Relaxed surfaces of Bi4Ir6O19 (I23)

Miller indices refer to the conventional cell with roughly a = 9.1 Å. A slab's termination, or an adsorbate's site, needn't be the most stable one. Unless it was free, the lattice is the bulk crystal's, which may come from another functional.

A (110) slab with H added as an adsorbate (16 Bi, 1 H, 24 Ir and 76 O atoms, net moment 1.5 μB), relaxed in RPBE with the first 91 atoms held:
117
Lattice="7.9731 0 0 -2.6577 15.0342 0 0 0 27.48" pbc="T T F"
O 4.238 7.899 5.534
O 1.918 1.496 5.99
O 7.277 1.318 6.099
O 1.894 8.965 6.231
Bi 5.199 0.883 6.334
Bi -0.114 8.287 6.277
O -1.734 13.778 6.42
O 0.641 6.292 6.499
Bi -0.226 3.537 6.641
O 0.149 11.156 6.603
Bi 2.272 11.221 6.649
O 3.206 13.818 6.586
O 5.589 3.319 6.806
Ir 0.962 0.482 7.11
Ir 3.581 8.103 7.133
Bi -0.848 12.42 8.048
O 5.055 7.394 8.128
O -0.128 14.84 8.074
O 0.564 2.219 8.211
O 3.238 9.78 8.235
Bi 4.575 4.462 8.324
O 1.961 4.58 8.317
O 4.637 12.114 8.353
O 5.197 0.455 8.523
O 3.49 2.508 8.523
O -0.782 5.034 8.481
Ir 0.895 6.213 8.495
O -0.171 7.919 8.46
O 1.84 12.551 8.481
Ir 3.53 13.737 8.517
O 2.41 7.378 8.589
O 6.09 9.97 8.557
O 5.128 14.844 8.678
Ir 3.483 0.713 9.543
Ir 1.833 3.046 9.543
Ir 6.14 8.23 9.543
Ir 4.49 10.563 9.543
O 5.567 3.938 10.324
O 0.251 11.455 10.324
O 1.778 1.257 10.621
O 0.251 3.405 10.626
Ir -0.825 5.054 10.554
O 0.88 6.26 10.621
O 5.953 6.62 10.627
O 4.436 8.774 10.621
O 2.909 10.922 10.626
Ir 1.833 12.572 10.554
O 3.537 13.777 10.621
O 0.638 14.137 10.627
Bi 7.169 1.137 10.829
Bi 1.854 8.654 10.829
O 4.679 1.432 10.934
O 2.909 3.933 10.936
O -0.636 8.95 10.934
O 5.567 11.45 10.936
Ir 4.49 3.175 11.788
Ir -0.825 10.692 11.788
O -0.636 5.186 12.49
O 2.021 12.704 12.49
O 0 0 12.798
Bi 2.412 0 12.798
O 6.195 2.515 12.798
O 4.436 5.002 12.798
Bi 1.854 5.243 12.798
O 2.658 7.517 12.798
Bi 5.07 7.517 12.798
O 0.88 10.032 12.798
O -0.88 12.52 12.798
Bi 4.511 12.76 12.798
O 3.295 2.329 13.107
O 5.953 9.846 13.107
Ir 6.14 4.342 13.809
Ir 0.825 11.859 13.809
O -0.253 3.583 14.663
O 5.953 6.086 14.661
O 2.405 11.1 14.663
O 0.638 13.603 14.661
Bi 7.169 1.137 14.768
Bi 1.854 8.654 14.768
O 4.679 0.898 14.971
O 1.778 1.257 14.976
Ir 3.483 2.463 15.043
O 2.405 4.111 14.97
O 0.88 6.26 14.976
O -0.636 8.415 14.971
O 4.436 8.774 14.976
Ir 6.14 9.98 15.043
O 5.063 11.628 14.97
O 3.537 13.777 14.976
O 5.063 3.581 15.273
O -0.253 11.098 15.273
Ir 0.846 4.459 16.071
Ir -0.829 6.834 16.053
Ir 3.4 11.94 16.126
Ir 1.946 14.33 16.119
Bi -0.966 12.805 16.732
O 5.852 9.841 16.949
O 3.417 2.452 17.001
O 0.64 2.767 16.989
O 1.757 12.59 17.028
O -2.375 15.017 16.96
O 7.071 5.036 17.069
O 5.374 7.045 17.089
Ir 4.183 8.668 17.066
O 3.153 10.272 17.077
O 0.249 14.714 17.079
Ir 1.813 1.315 17.172
Bi 4.937 4.784 17.197
O 1.974 5.359 17.461
O 0.271 7.553 17.512
O 4.492 12.888 17.466
Ir 3.842 14.716 17.834
Ir 2.068 7.196 17.853
O 3.415 8.093 18.786
O 1.957 1.424 19.111
O 5.835 0.318 19.268
H 1.189 0.991 19.53

A (110) slab (16 Bi, 24 Ir and 76 O atoms, net moment 2.7 μB), relaxed in RPBE with the first 91 atoms held:
116
Lattice="7.9731 0 0 -2.6577 15.0342 0 0 0 27.48" pbc="T T F"
O 4.238 7.899 5.534
O 1.918 1.496 5.99
O 7.277 1.318 6.099
O 1.894 8.965 6.231
Bi 5.199 0.883 6.334
Bi -0.114 8.287 6.277
O -1.734 13.778 6.42
O 0.641 6.292 6.499
Bi -0.226 3.537 6.641
O 0.149 11.156 6.603
Bi 2.272 11.221 6.649
O 3.206 13.818 6.586
O 5.589 3.319 6.806
Ir 0.962 0.482 7.11
Ir 3.581 8.103 7.133
Bi -0.848 12.42 8.048
O 5.055 7.394 8.128
O -0.128 14.84 8.074
O 0.564 2.219 8.211
O 3.238 9.78 8.235
Bi 4.575 4.462 8.324
O 1.961 4.58 8.317
O 4.637 12.114 8.353
O 5.197 0.455 8.523
O 3.49 2.508 8.523
O -0.782 5.034 8.481
Ir 0.895 6.213 8.495
O -0.171 7.919 8.46
O 1.84 12.551 8.481
Ir 3.53 13.737 8.517
O 2.41 7.378 8.589
O 6.09 9.97 8.557
O 5.128 14.844 8.678
Ir 3.483 0.713 9.543
Ir 1.833 3.046 9.543
Ir 6.14 8.23 9.543
Ir 4.49 10.563 9.543
O 5.567 3.938 10.324
O 0.251 11.455 10.324
O 1.778 1.257 10.621
O 0.251 3.405 10.626
Ir -0.825 5.054 10.554
O 0.88 6.26 10.621
O 5.953 6.62 10.627
O 4.436 8.774 10.621
O 2.909 10.922 10.626
Ir 1.833 12.572 10.554
O 3.537 13.777 10.621
O 0.638 14.137 10.627
Bi 7.169 1.137 10.829
Bi 1.854 8.654 10.829
O 4.679 1.432 10.934
O 2.909 3.933 10.936
O -0.636 8.95 10.934
O 5.567 11.45 10.936
Ir 4.49 3.175 11.788
Ir -0.825 10.692 11.788
O -0.636 5.186 12.49
O 2.021 12.704 12.49
O 0 0 12.798
Bi 2.412 0 12.798
O 6.195 2.515 12.798
O 4.436 5.002 12.798
Bi 1.854 5.243 12.798
O 2.658 7.517 12.798
Bi 5.07 7.517 12.798
O 0.88 10.032 12.798
O -0.88 12.52 12.798
Bi 4.511 12.76 12.798
O 3.295 2.329 13.107
O 5.953 9.846 13.107
Ir 6.14 4.342 13.809
Ir 0.825 11.859 13.809
O -0.253 3.583 14.663
O 5.953 6.086 14.661
O 2.405 11.1 14.663
O 0.638 13.603 14.661
Bi 7.169 1.137 14.768
Bi 1.854 8.654 14.768
O 4.679 0.898 14.971
O 1.778 1.257 14.976
Ir 3.483 2.463 15.043
O 2.405 4.111 14.97
O 0.88 6.26 14.976
O -0.636 8.415 14.971
O 4.436 8.774 14.976
Ir 6.14 9.98 15.043
O 5.063 11.628 14.97
O 3.537 13.777 14.976
O 5.063 3.581 15.273
O -0.253 11.098 15.273
Ir 0.851 4.454 16.066
Ir -0.829 6.834 16.052
Ir 3.404 11.944 16.12
Ir 1.957 14.338 16.118
Bi -0.964 12.84 16.77
O 5.85 9.822 16.949
O 3.448 2.491 17.02
O 0.614 2.731 16.954
O 1.772 12.599 17.026
O -2.309 14.99 16.987
O 7.077 5.033 17.059
O 5.374 7.043 17.086
Ir 4.18 8.658 17.063
O 3.163 10.271 17.069
O 0.277 14.717 17.094
Bi 4.943 4.771 17.203
Ir 1.848 1.338 17.263
O 4.501 12.911 17.446
O 1.96 5.334 17.474
O 0.275 7.55 17.505
Ir 3.858 14.747 17.804
Ir 2.065 7.174 17.857
O 3.417 8.076 18.78
O 1.909 1.339 19.031
O 5.846 0.381 19.215

A (110) slab with OH added as an adsorbate (16 Bi, 1 H, 24 Ir and 77 O atoms, net moment 3.3 μB), relaxed in RPBE with the first 83 atoms held:
118
Lattice="7.9731 0 0 -2.6577 15.0342 0 0 0 27.48" pbc="T T F"
O 5.849 0.382 5.767
O 1.9 1.336 5.951
O 3.418 8.073 6.2
Ir 2.066 7.173 7.124
Ir 3.856 14.746 7.18
O 1.956 5.333 7.506
O 0.275 7.551 7.476
O 4.501 12.909 7.531
Ir 1.847 1.336 7.718
Bi 4.942 4.77 7.778
O 7.075 5.032 7.921
O 5.374 7.043 7.895
Ir 4.181 8.657 7.916
O 3.16 10.267 7.913
O 0.274 14.715 7.888
O 3.447 2.49 7.959
O 0.614 2.73 8.029
O 5.848 9.826 8.031
O 1.773 12.598 7.957
O -2.312 14.989 8.003
Bi -0.975 12.841 8.214
Ir 0.85 4.454 8.914
Ir -0.829 6.833 8.927
Ir 3.404 11.942 8.859
Ir 1.956 14.338 8.863
O 5.063 3.581 9.707
O -0.253 11.098 9.707
Ir 3.483 2.463 9.937
Ir 6.14 9.98 9.937
O 4.679 0.898 10.009
O 1.778 1.257 10.004
O 2.405 4.111 10.01
O 0.88 6.26 10.004
O -0.636 8.415 10.009
O 4.436 8.774 10.004
O 5.063 11.628 10.01
O 3.537 13.777 10.004
Bi 7.169 1.137 10.212
Bi 1.854 8.654 10.212
O -0.253 3.583 10.317
O 5.953 6.086 10.319
O 2.405 11.1 10.317
O 0.638 13.603 10.319
Ir 6.14 4.342 11.171
Ir 0.825 11.859 11.171
O 3.295 2.329 11.873
O 5.953 9.846 11.873
O 0 0 12.182
Bi 2.412 0 12.182
O 6.195 2.515 12.182
O 4.436 5.002 12.182
Bi 1.854 5.243 12.182
O 2.658 7.517 12.182
Bi 5.07 7.517 12.182
O 0.88 10.032 12.182
O -0.88 12.52 12.182
Bi 4.511 12.76 12.182
O -0.636 5.186 12.49
O 2.021 12.704 12.49
Ir 4.49 3.175 13.192
Ir -0.825 10.692 13.192
O 4.679 1.432 14.046
O 2.909 3.933 14.044
O -0.636 8.95 14.046
O 5.567 11.45 14.044
Bi 7.169 1.137 14.151
Bi 1.854 8.654 14.151
O 1.778 1.257 14.359
O 0.251 3.405 14.354
Ir -0.825 5.054 14.426
O 0.88 6.26 14.359
O 5.953 6.62 14.353
O 4.436 8.774 14.359
O 2.909 10.922 14.354
Ir 1.833 12.572 14.426
O 3.537 13.777 14.359
O 0.638 14.137 14.353
O 5.567 3.938 14.656
O 0.251 11.455 14.656
Ir 3.483 0.713 15.437
Ir 1.833 3.046 15.437
Ir 6.14 8.23 15.437
Ir 4.49 10.563 15.437
O 5.117 14.836 16.3
O 3.457 2.489 16.436
O 2.406 7.315 16.389
O 6.094 9.964 16.411
O 5.195 0.452 16.455
O -0.818 5.009 16.521
Ir 0.851 6.19 16.465
O -0.149 7.94 16.483
O 1.838 12.525 16.508
Ir 3.517 13.726 16.468
O 4.644 12.12 16.607
O 1.964 4.568 16.662
O 0.558 2.214 16.755
Bi 4.501 4.641 16.823
O 3.279 9.767 16.8
O 5.127 7.325 16.859
Bi -0.804 12.384 16.946
O -0.135 14.823 16.894
Ir 3.592 8.046 17.8
Ir 0.952 0.466 17.851
O 5.53 3.353 18.236
Bi -0.278 3.529 18.326
O 0.179 11.041 18.347
O 0.65 6.301 18.442
Bi 2.326 11.134 18.355
O 3.201 13.818 18.388
Bi 5.174 0.889 18.634
O 3.682 6.168 18.646
O -1.719 13.764 18.556
Bi -0.14 8.352 18.654
O 7.254 1.314 18.847
O 1.903 8.898 18.785
H 2.753 5.969 18.887
O 1.901 1.48 18.976
O 4.518 8.823 19.131

A (110) slab (8 Bi, 12 Ir and 38 O atoms, net moment 2 μB), relaxed in RPBE with the first 23 atoms held:
58
Lattice="7.9731 0 0 -2.6577 7.5171 0 0 0 26.7781" pbc="T T F"
Ir 4.49 0.713 10.793
Ir 6.14 3.046 10.793
O 2.405 3.936 11.574
Ir 0.825 5.054 11.804
O 6.195 1.257 11.871
O -0.253 3.406 11.877
O -0.88 6.26 11.871
O 2.021 6.619 11.876
Bi 4.511 6.38 12.079
O 3.295 1.432 12.186
O 5.063 3.934 12.184
Ir 3.483 3.175 13.038
O 0.638 5.188 13.74
O 0 0 14.048
Bi 2.412 0 14.048
Bi -0.804 2.274 14.048
O 1.778 2.515 14.048
O 3.537 5.002 14.048
O 4.679 2.331 14.357
Ir 1.833 4.342 15.059
O 0.251 3.584 15.911
O 2.021 6.085 15.913
Bi 4.511 6.38 16.018
O 5.946 1.308 7.268
O 4.296 6.395 7.395
Bi 5.361 4.562 7.613
O 0.886 1.316 7.678
O -0.834 5.916 7.845
O 2.886 4.073 7.931
Bi 2.054 6.077 7.906
Ir 7.219 0.744 8.386
O -0.622 2.451 9.344
Bi 1.89 2.653 9.291
O 3.04 7.304 9.483
O 2.978 0.33 9.615
O 0.861 5.074 9.727
O 4.527 2.417 9.804
O 5.795 4.751 9.783
Ir -0.832 6.251 9.753
O -2.403 7.397 9.929
O 6.309 1.157 15.846
O 5.573 4.041 16.229
O 3.302 0.858 16.306
Ir 4.62 2.317 16.279
O -0.834 6.185 16.349
O 2.968 3.534 16.56
Ir -0.879 4.394 17.346
Ir 0.837 6.775 17.388
O 4.637 2.356 18.266
Bi 1.863 2.957 18.327
O 0.884 4.89 18.318
O -0.627 2.69 18.395
O 2.403 7.209 18.443
Ir 6.135 1.206 18.688
O 6.067 5.196 18.811
O -0.421 7.51 18.767
Ir -2.219 7.016 19.065
O 7.208 0.426 20.11

A (110) slab (8 Bi, 12 Ir and 38 O atoms, net moment 2.1 μB), relaxed in RPBE with the first 29 atoms held:
58
Lattice="7.9731 0 0 -2.6577 7.5171 0 0 0 26.7781" pbc="T T F"
O 7.208 0.426 5.418
Ir -2.219 7.016 6.463
O 6.067 5.196 6.717
Ir 6.135 1.206 6.841
O -0.421 7.51 6.761
O -0.627 2.69 7.133
O 2.403 7.209 7.085
Bi 1.863 2.957 7.201
O 0.884 4.89 7.21
O 4.637 2.356 7.262
Ir 0.837 6.775 8.14
Ir -0.879 4.394 8.182
O 2.968 3.534 8.968
O 3.302 0.858 9.222
Ir 4.62 2.317 9.249
O -0.834 6.185 9.179
O 5.573 4.041 9.3
Bi 4.511 6.38 9.51
O 0.251 3.584 9.617
O 2.021 6.085 9.615
O 6.309 1.157 9.682
Ir 1.833 4.342 10.469
O 4.679 2.331 11.171
O 0 0 11.48
Bi 2.412 0 11.48
Bi -0.804 2.274 11.48
O 1.778 2.515 11.48
O 3.537 5.002 11.48
O 0.638 5.188 11.788
Ir 3.497 3.204 12.482
O 3.343 1.445 13.323
O 5.122 3.952 13.309
Bi 4.695 6.422 13.638
O 6.276 1.314 13.691
Ir 0.881 5.115 13.725
O -0.846 6.411 13.677
O 2.038 6.652 13.711
O -0.222 3.558 13.82
O 2.472 4.022 13.913
Ir 4.542 0.769 14.727
Ir 6.155 3.099 14.767
O -2.366 7.479 15.607
O 4.54 2.478 15.71
O 5.784 4.841 15.728
O 0.912 5.156 15.809
Ir -0.784 6.328 15.814
O 3.027 0.402 15.938
O 3.077 7.375 16.084
O -0.638 2.528 16.283
Bi 1.857 2.67 16.262
Ir 7.209 0.794 17.203
O 2.885 4.088 17.613
Bi 2.066 6.098 17.637
O -0.79 5.913 17.704
O 0.909 1.33 17.87
Bi 5.374 4.595 17.909
O 4.312 6.426 18.152
O 5.964 1.357 18.347

A (110) slab with O added as an adsorbate (8 Bi, 12 Ir and 39 O atoms, net moment 1.9 μB), relaxed in RPBE with the first 29 atoms held:
59
Lattice="7.9731 0 0 -2.6577 7.5171 0 0 0 26.7781" pbc="T T F"
O 5.946 1.308 6.018
O 4.296 6.395 6.145
O 0.886 1.316 6.428
Bi 5.361 4.562 6.363
O -0.834 5.916 6.595
O 2.886 4.073 6.681
Bi 2.054 6.077 6.656
Ir 7.219 0.744 7.136
Bi 1.89 2.653 8.041
O -0.622 2.451 8.094
O 3.04 7.304 8.233
O 2.978 0.33 8.365
O 5.795 4.751 8.533
O 0.861 5.074 8.477
Ir -0.832 6.251 8.503
O 4.527 2.417 8.554
O -2.403 7.397 8.679
Ir 4.49 0.713 9.543
Ir 6.14 3.046 9.543
O 2.405 3.936 10.324
O 6.195 1.257 10.621
O -0.253 3.406 10.627
Ir 0.825 5.054 10.554
O -0.88 6.26 10.621
O 2.021 6.619 10.626
Bi 4.511 6.38 10.829
O 3.295 1.432 10.936
O 5.063 3.934 10.934
Ir 3.483 3.175 11.788
O 0.578 5.172 12.553
Bi -0.219 7.388 12.599
O -2.613 7.459 12.703
Bi 6.995 2.144 12.755
O 3.504 5.122 12.806
O 1.892 2.644 12.854
O 4.696 2.299 13.062
Ir 1.837 4.341 13.89
O 6.265 1.049 14.61
Bi 4.296 6.427 14.631
O 2.051 6.066 14.83
O 5.742 3.872 14.926
Ir 4.624 2.28 15.021
O 3.301 0.856 15.071
O 0.477 3.378 15.063
O 3.092 3.621 15.304
O -0.728 6.086 15.287
Ir -0.885 4.306 16.23
Ir 0.893 6.816 16.231
O 4.553 2.342 16.981
Bi 1.817 2.989 16.961
O 2.628 7.277 17.218
O -0.725 2.543 17.292
O 0.807 4.968 17.254
O 5.745 5.01 17.527
O 2.325 0.148 17.573
Ir -1.9 6.756 17.929
Ir 5.932 1.347 17.974
O 7.494 0.219 18.799
O 5.345 1.728 19.576

A (110) slab (8 Bi, 12 Ir and 38 O atoms, net moment 3 μB), relaxed in RPBE with the first 29 atoms held:
58
Lattice="7.9731 0 0 -2.6577 7.5171 0 0 0 26.7781" pbc="T T F"
O 5.946 1.308 6.018
O 4.296 6.395 6.145
O 0.886 1.316 6.428
Bi 5.361 4.562 6.363
O -0.834 5.916 6.595
O 2.886 4.073 6.681
Bi 2.054 6.077 6.656
Ir 7.219 0.744 7.136
Bi 1.89 2.653 8.041
O -0.622 2.451 8.094
O 3.04 7.304 8.233
O 2.978 0.33 8.365
O 5.795 4.751 8.533
O 0.861 5.074 8.477
Ir -0.832 6.251 8.503
O 4.527 2.417 8.554
O -2.403 7.397 8.679
Ir 4.49 0.713 9.543
Ir 6.14 3.046 9.543
O 2.405 3.936 10.324
O 6.195 1.257 10.621
O -0.253 3.406 10.627
Ir 0.825 5.054 10.554
O -0.88 6.26 10.621
O 2.021 6.619 10.626
Bi 4.511 6.38 10.829
O 3.295 1.432 10.936
O 5.063 3.934 10.934
Ir 3.483 3.175 11.788
O 0.593 5.166 12.569
Bi -0.204 7.376 12.599
O -2.609 7.436 12.705
Bi 6.947 2.151 12.75
O 3.497 5.12 12.817
O 1.911 2.645 12.864
O 4.688 2.277 13.055
Ir 1.85 4.32 13.921
O 6.247 1.012 14.578
Bi 4.317 6.427 14.602
O 5.782 3.808 14.906
O 2.062 6.019 14.908
Ir 4.614 2.26 15.038
O 3.337 0.8 15.089
O 0.51 3.358 15.121
O 3.104 3.587 15.331
O -0.727 6.062 15.277
Ir -0.881 4.297 16.241
Ir 0.853 6.766 16.286
O 4.601 2.318 17.004
Bi 1.816 2.997 17.005
O 0.759 4.955 17.348
O -0.763 2.629 17.359
O 2.347 7.286 17.428
O 5.696 5.057 17.461
O 2.248 0.141 17.602
Ir 6.01 1.247 17.774
Ir -2.006 6.794 17.937
O 7.395 0.279 18.852

A (110) slab with O2H added as an adsorbate (8 Bi, 1 H, 12 Ir and 40 O atoms, net moment 2.2 μB), relaxed in RPBE with the first 29 atoms held:
61
Lattice="7.9731 0 0 -2.6577 7.5171 0 0 0 26.7781" pbc="T T F"
O 5.946 1.308 6.018
O 4.296 6.395 6.145
O 0.886 1.316 6.428
Bi 5.361 4.562 6.363
O -0.834 5.916 6.595
O 2.886 4.073 6.681
Bi 2.054 6.077 6.656
Ir 7.219 0.744 7.136
Bi 1.89 2.653 8.041
O -0.622 2.451 8.094
O 3.04 7.304 8.233
O 2.978 0.33 8.365
O 5.795 4.751 8.533
O 0.861 5.074 8.477
Ir -0.832 6.251 8.503
O 4.527 2.417 8.554
O -2.403 7.397 8.679
Ir 4.49 0.713 9.543
Ir 6.14 3.046 9.543
O 2.405 3.936 10.324
O 6.195 1.257 10.621
O -0.253 3.406 10.627
Ir 0.825 5.054 10.554
O -0.88 6.26 10.621
O 2.021 6.619 10.626
Bi 4.511 6.38 10.829
O 3.295 1.432 10.936
O 5.063 3.934 10.934
Ir 3.483 3.175 11.788
O 0.602 5.159 12.556
Bi -0.249 7.406 12.591
O -2.574 7.494 12.64
Bi 6.979 2.102 12.731
O 1.896 2.635 12.827
O 3.502 5.123 12.795
O 4.623 2.219 13.053
Ir 1.848 4.311 13.897
O 6.185 0.908 14.481
Bi 4.201 6.35 14.719
O 5.798 3.685 14.818
Ir 4.591 2.153 15.007
O 0.566 3.313 15.022
O 1.979 6.025 14.97
O 3.139 0.824 15.184
O -0.761 5.918 15.184
O 3.149 3.604 15.312
Ir -0.868 4.147 16.121
Ir 0.602 6.736 16.333
O 4.673 2.327 16.998
Bi 1.913 2.991 17.028
O -0.701 2.463 17.122
O 0.715 4.847 17.251
O -0.924 7.4 17.433
O 5.955 4.869 17.506
O 2.048 7.317 17.463
Ir 6.049 1.08 17.567
Ir 5.367 6.605 17.942
H 4.59 4.036 18.107
O 3.729 4.256 18.587
O 3.862 5.658 18.829
O 7.181 0.521 18.961

A (110) slab (8 Bi, 12 Ir and 38 O atoms, net moment 2.3 μB), relaxed in RPBE with the first 29 atoms held:
58
Lattice="7.9731 0 0 -2.6577 7.5171 0 0 0 26.7781" pbc="T T F"
O 5.946 1.308 6.018
O 4.296 6.395 6.145
O 0.886 1.316 6.428
Bi 5.361 4.562 6.363
O -0.834 5.916 6.595
O 2.886 4.073 6.681
Bi 2.054 6.077 6.656
Ir 7.219 0.744 7.136
Bi 1.89 2.653 8.041
O -0.622 2.451 8.094
O 3.04 7.304 8.233
O 2.978 0.33 8.365
O 5.795 4.751 8.533
O 0.861 5.074 8.477
Ir -0.832 6.251 8.503
O 4.527 2.417 8.554
O -2.403 7.397 8.679
Ir 4.49 0.713 9.543
Ir 6.14 3.046 9.543
O 2.405 3.936 10.324
O 6.195 1.257 10.621
O -0.253 3.406 10.627
Ir 0.825 5.054 10.554
O -0.88 6.26 10.621
O 2.021 6.619 10.626
Bi 4.511 6.38 10.829
O 3.295 1.432 10.936
O 5.063 3.934 10.934
Ir 3.483 3.175 11.788
O 0.59 5.163 12.565
Bi -0.227 7.374 12.607
Bi 6.971 2.141 12.721
O -2.602 7.46 12.686
O 3.498 5.09 12.801
O 1.901 2.646 12.858
O 4.674 2.291 13.066
Ir 1.853 4.329 13.913
O 6.245 1.016 14.542
Bi 4.306 6.44 14.662
O 5.759 3.845 14.915
O 2.045 6.035 14.9
Ir 4.619 2.258 15.034
O 3.286 0.83 15.109
O 0.512 3.388 15.094
O -0.769 6.084 15.194
O 3.113 3.606 15.335
Ir -0.901 4.341 16.212
Ir 0.762 6.778 16.266
O 4.624 2.347 17.025
Bi 1.784 2.984 16.974
O -0.748 2.671 17.311
O 0.789 4.938 17.283
O 2.244 7.286 17.382
O 2.082 0.019 17.541
O 5.939 5.196 17.549
Ir 6.046 1.203 17.616
Ir -2.355 6.999 17.864
O 7.145 0.373 19.002

A (110) slab with OH added as an adsorbate (8 Bi, 1 H, 12 Ir and 39 O atoms, net moment 1.8 μB), relaxed in RPBE with the first 29 atoms held:
60
Lattice="7.9731 0 0 -2.6577 7.5171 0 0 0 26.7781" pbc="T T F"
O 5.946 1.308 6.018
O 4.296 6.395 6.145
O 0.886 1.316 6.428
Bi 5.361 4.562 6.363
O -0.834 5.916 6.595
O 2.886 4.073 6.681
Bi 2.054 6.077 6.656
Ir 7.219 0.744 7.136
Bi 1.89 2.653 8.041
O -0.622 2.451 8.094
O 3.04 7.304 8.233
O 2.978 0.33 8.365
O 5.795 4.751 8.533
O 0.861 5.074 8.477
Ir -0.832 6.251 8.503
O 4.527 2.417 8.554
O -2.403 7.397 8.679
Ir 4.49 0.713 9.543
Ir 6.14 3.046 9.543
O 2.405 3.936 10.324
O 6.195 1.257 10.621
O -0.253 3.406 10.627
Ir 0.825 5.054 10.554
O -0.88 6.26 10.621
O 2.021 6.619 10.626
Bi 4.511 6.38 10.829
O 3.295 1.432 10.936
O 5.063 3.934 10.934
Ir 3.483 3.175 11.788
O 0.11 0.084 12.526
Bi -0.29 7.43 12.54
O 0.611 5.188 12.553
Bi 7.013 2.119 12.74
O 3.429 4.976 12.748
O 1.875 2.713 12.848
O 4.591 2.265 13.096
Ir 1.843 4.391 13.92
O 6.205 1.017 14.564
O 5.83 3.77 14.795
Ir 4.579 2.307 15.045
O 0.521 3.384 15.028
O 1.914 6.164 15.023
Bi 4.094 6.502 15.098
O -0.788 6.017 15.184
O 2.965 1.063 15.317
O 3.121 3.703 15.318
Ir -0.892 4.25 16.152
Ir 0.493 6.854 16.382
Bi 1.835 2.469 16.787
O -0.748 2.542 17.138
O 4.566 2.517 17.055
O 0.558 5.038 17.197
O 1.543 0.127 17.341
O 5.876 5.023 17.425
O 1.866 7.491 17.546
Ir 5.904 1.221 17.6
Ir 5.112 6.666 17.863
H 4.01 4.668 18.593
O 3.631 5.568 18.567
O 7.049 0.569 18.948

A (110) slab (8 Bi, 12 Ir and 38 O atoms, net moment 2.1 μB), relaxed in RPBE with the first 29 atoms held:
58
Lattice="7.9731 0 0 -2.6577 7.5171 0 0 0 26.7781" pbc="T T F"
O 5.946 1.308 6.018
O 4.296 6.395 6.145
O 0.886 1.316 6.428
Bi 5.361 4.562 6.363
O -0.834 5.916 6.595
O 2.886 4.073 6.681
Bi 2.054 6.077 6.656
Ir 7.219 0.744 7.136
Bi 1.89 2.653 8.041
O -0.622 2.451 8.094
O 3.04 7.304 8.233
O 2.978 0.33 8.365
O 5.795 4.751 8.533
O 0.861 5.074 8.477
Ir -0.832 6.251 8.503
O 4.527 2.417 8.554
O -2.403 7.397 8.679
Ir 4.49 0.713 9.543
Ir 6.14 3.046 9.543
O 2.405 3.936 10.324
O 6.195 1.257 10.621
O -0.253 3.406 10.627
Ir 0.825 5.054 10.554
O -0.88 6.26 10.621
O 2.021 6.619 10.626
Bi 4.511 6.38 10.829
O 3.295 1.432 10.936
O 5.063 3.934 10.934
Ir 3.483 3.175 11.788
O 0.1 0.062 12.566
O 0.591 5.184 12.555
Bi -0.282 7.423 12.553
Bi 7.033 2.139 12.727
O 3.423 4.975 12.744
O 1.871 2.706 12.858
O 4.633 2.292 13.085
Ir 1.836 4.399 13.915
O 6.239 1.059 14.573
O 5.805 3.834 14.876
O 1.988 6.152 14.949
Ir 4.599 2.317 15.035
Bi 4.206 6.552 15.019
O 0.506 3.396 15.071
O -0.777 6.054 15.188
O 3.032 1.035 15.287
O 3.133 3.708 15.308
Ir -0.907 4.313 16.222
Ir 0.616 6.821 16.33
Bi 1.907 2.605 16.773
O 4.524 2.494 17.048
O 0.687 4.991 17.191
O -0.822 2.636 17.287
O 1.78 0.109 17.43
O 5.894 5.136 17.512
O 1.987 7.421 17.493
Ir 5.892 1.267 17.647
Ir 5.326 6.909 17.766
O 6.945 0.326 18.978

A (110) slab (8 Bi, 12 Ir and 38 O atoms, net moment 3.8 μB), relaxed in r2SCAN with the first 22 atoms held:
58
Lattice="7.7895 0 0 -2.5938 7.3449 0 0 0 26.5559" pbc="T T F"
Ir 4.427 0.734 10.731
Ir 5.978 2.926 10.731
O 2.404 3.935 11.473
O -0.189 3.257 11.712
Ir 0.784 4.955 11.677
O 6.108 1.19 11.838
O -0.898 6.145 11.845
O 1.938 6.526 11.864
O 3.159 1.445 12.034
Bi 4.416 6.215 11.96
O 5.003 3.801 12.179
Ir 3.38 3.119 12.967
O 0.56 4.988 13.589
Bi -0.788 2.239 13.914
O 1.707 2.388 13.911
O 3.512 4.94 13.911
O -2.582 7.336 13.911
Bi -0.197 7.331 13.907
O 4.541 2.172 14.232
Ir 1.84 4.209 14.855
O 1.942 5.967 15.643
O 0.335 3.443 15.788
O 5.76 1.177 7.248
O 4.212 6.163 7.433
O 0.902 1.209 7.71
Bi 5.128 4.279 7.716
O -0.857 5.739 7.891
Bi 1.993 5.944 7.882
O 2.831 3.955 7.984
Ir 7.056 0.685 8.335
O -0.672 2.422 9.207
Bi 1.857 2.577 9.388
O 2.997 7.098 9.457
O 2.934 0.308 9.557
O 0.889 4.947 9.632
O 4.349 2.408 9.659
Ir -0.81 6.093 9.725
O 5.607 4.647 9.816
O -2.339 7.275 9.933
O 6.168 1.117 15.74
Bi 4.216 6.387 15.74
O 5.558 3.879 15.885
Ir 4.506 2.292 16.119
O 3.177 0.876 16.181
O -0.754 6.051 16.211
O 2.968 3.541 16.371
Ir -0.849 4.26 17.127
Ir 0.889 6.611 17.215
Bi 1.821 2.805 18.008
O 4.49 2.322 18.055
O -0.653 2.585 18.226
O 0.852 4.769 18.151
O 2.445 7.072 18.314
O 5.623 4.932 18.431
O 2.385 0.084 18.664
Ir 5.927 1.248 18.742
Ir -1.814 6.614 18.969
O 7.338 0.332 19.766
